Computed properties of Bi4TeSO12 (C222)

Bi4TeSO12 was modelled from Bi2SeO6 (Ccce; itself a constructed crystal) by replacing Se by Te, then replacing 50% of the Te by S in an ordered pattern.

How was it computed?
r2SCAN: meta-GGA DFT (our DFT code), gave the structure
HSE06: hybrid DFT (our DFT code), at the r2SCAN geometry
PBEsol: plane-wave DFT (our DFT code), relaxed for itself

Computing times, on virtual CPUs of a shared AMD EPYC server
Method | k-points | One run
r2SCAN (our DFT code) | 4×4×4 | 98 s on 1 CPU
PBEsol (our DFT code) | 4×4×4 | 58 s on 1 CPU
rMS-RPBEl (VASP) | 4×4×4 | not given
r2SCAN+D3(BJ)-ATM (our DFT code) | 4×4×4 | 52 s on 1 CPU
HSE06 (our DFT code) | 2×2×2 | 61 s on 1 CPU
DD-RSH-CAM+SOC (our DFT code) | 2×2×2 | 4.6 min on 2 CPUs
One run is the wall time to compute the 18-atom cell from scratch, at fixed geometry with those k-points, plus any analysis of its bands, orbitals and charges, which differs between methods. One run of DD-RSH-CAM+SOC (our DFT code) leaves out the run for its permittivity.

Spin-orbit coupling is left out of the properties listed below, though the crystal holds Bi and Te. The formation energy's elemental references include the S8 molecule.

Where are the atoms?
The crystal is orthorhombic (C222). Its primitive cell in extended XYZ format, in Å:
18
Lattice="2.8437 -7.7637 0 2.8437 7.7637 0 0 0 5.7156" pbc="T T T"
O 1.422 -3.882 4.373
O 1.422 3.882 4.238
O 1.422 3.882 1.343
O 1.422 -3.882 1.478
O 0.839 -0.905 0.839
O 1.893 1.25 1.928
O 4.848 0.905 0.839
O 3.794 -1.25 1.928
O 0.839 0.905 4.877
O 1.893 -1.25 3.788
O 4.848 -0.905 4.877
O 3.794 1.25 3.788
S 0 0 0
Te 2.844 0 2.858
Bi 2.844 -2.667 0
Bi 2.844 -5.09 2.858
Bi 2.844 2.667 0
Bi 2.844 5.09 2.858

What does the calculation predict?
Property | Method and value
Band gap (eV) | r2SCAN gives 2.47, HSE06 gives 3.30, PBEsol gives 1.87
Formation energy (eV/atom) | r2SCAN gives −1.276, PBEsol gives −1.255
Volume per atom (Å³) | r2SCAN gives 14.02, PBEsol gives 13.90
Mean static permittivity | PBEsol gives 42.6

In r2SCAN the valence edge is mainly O p; the conduction edge is mainly Bi p and O p.

What is known of its stability?
At 0 K, r2SCAN finds a vibration that is very soft or unstable, though r2SCAN+D3(BJ)-ATM in our DFT code finds no imaginary vibration at the zone centre.